Relaxed structures from a DFT study of the gas-phase reaction MoO2Br2 + C6H5OH → MoO2(OC6H5)Br + HBr; second reactant: a molecular model of a phenolic hydroxyl, surface modeled: an oxidised carbon mask, or a resist

They can include metastable forms and fragments. Learned potentials proposed many of the starting structures.

A free molecule (1 Br, 6 C, 5 H, 1 Mo and 3 O atoms, singlet), relaxed in ωB97X-D3(BJ):
16
pbc="F F F"
Mo -1.1 -2.533 1.3
Br 0.753 -3.578 2.415
O -1.821 -1.463 2.351
O -2.227 -3.671 0.848
O -0.488 -1.637 -0.208
C -0.056 -0.339 -0.379
C -0.334 0.295 -1.591
H -0.885 -0.246 -2.363
C 0.098 1.607 -1.783
H -0.117 2.112 -2.728
C 0.801 2.276 -0.776
H 1.137 3.304 -0.933
C 1.077 1.626 0.428
H 1.63 2.141 1.217
C 0.652 0.312 0.633
H 0.878 -0.206 1.57

The reactants' complex (2 Br, 6 C, 6 H, 1 Mo and 3 O atoms, singlet), relaxed in ωB97X-D3(BJ):
18
pbc="F F F"
Mo 1.947 1.792 -1.845
Br 2.337 3.689 -0.369
Br -0.257 1.216 -2.64
O 2.615 2.399 -3.233
O 2.865 0.455 -1.503
O 0.845 1.166 0.31
H 0.567 1.949 0.802
C -0.019 0.101 0.54
C 0.393 -1.164 0.127
H 1.369 -1.284 -0.347
C -0.461 -2.247 0.33
H -0.146 -3.244 0.007
C -1.704 -2.07 0.942
H -2.367 -2.925 1.099
C -2.096 -0.795 1.351
H -3.068 -0.645 1.829
C -1.256 0.301 1.147
H -1.565 1.306 1.452
